Relaxed point defects in TeInLa2 (R-3m)

Each is one defect in a periodic cell, named by the atoms that it adds and removes. Nearby atoms may have rearranged, and its site needn't be the most stable one. Unless it was free, the lattice is the bulk crystal's, which may come from another functional.

One Te vacancy (In12La24Te11), relaxed in r2SCAN+rVV10:
47
Lattice="-4.4175 -10.2018 8.1664 -4.4175 12.7522 -16.3328 2.2088 -21.6788 8.1664" pbc="T T T"
La -4.402 10.311 -14.361
In -4.364 7.819 -12.295
La -4.369 5.129 -10.29
Te -2.24 -1.293 -8.224
Te -4.434 2.583 -8.235
Te -2.209 6.376 -8.166
La -4.315 -7.692 -6.195
La -2.181 -3.848 -6.222
La -4.422 0.035 -6.222
La -2.268 3.817 -6.16
La -6.556 -3.785 -6.087
In -4.391 -10.186 -4.079
In -6.455 -6.414 -4.129
In -2.159 -6.361 -4.095
In -2.247 1.24 -4.071
In -4.187 -2.417 -4.042
La -4.435 -12.765 -2.044
La -6.646 -8.935 -2.044
La -2.184 -8.912 -1.98
La -4.38 -5.054 -2.007
La -2.096 -1.21 -1.886
Te -4.398 -15.333 -0.068
Te -2.198 -11.495 0
Te -4.428 -7.633 0
Te -2.228 -3.795 0.068
La -4.531 -17.918 1.886
La -2.246 -14.075 2.007
La -4.442 -10.216 1.98
La 0.02 -10.193 2.044
La -2.192 -6.363 2.044
In -2.44 -16.711 4.042
In -4.38 -20.368 4.071
In -4.467 -12.767 4.095
In -0.171 -12.715 4.129
In -2.235 -8.942 4.079
La -0.07 -15.343 6.087
La -4.358 -22.945 6.16
La -2.204 -19.164 6.222
La -4.446 -15.281 6.222
La -2.311 -11.436 6.195
Te -2.192 -21.711 8.235
Te 0.003 -17.858 8.166
Te -4.386 -17.835 8.224
Te -2.212 -14.023 8.166
La -2.257 -24.257 10.29
In -2.262 -26.947 12.295
La -2.224 -29.439 14.361
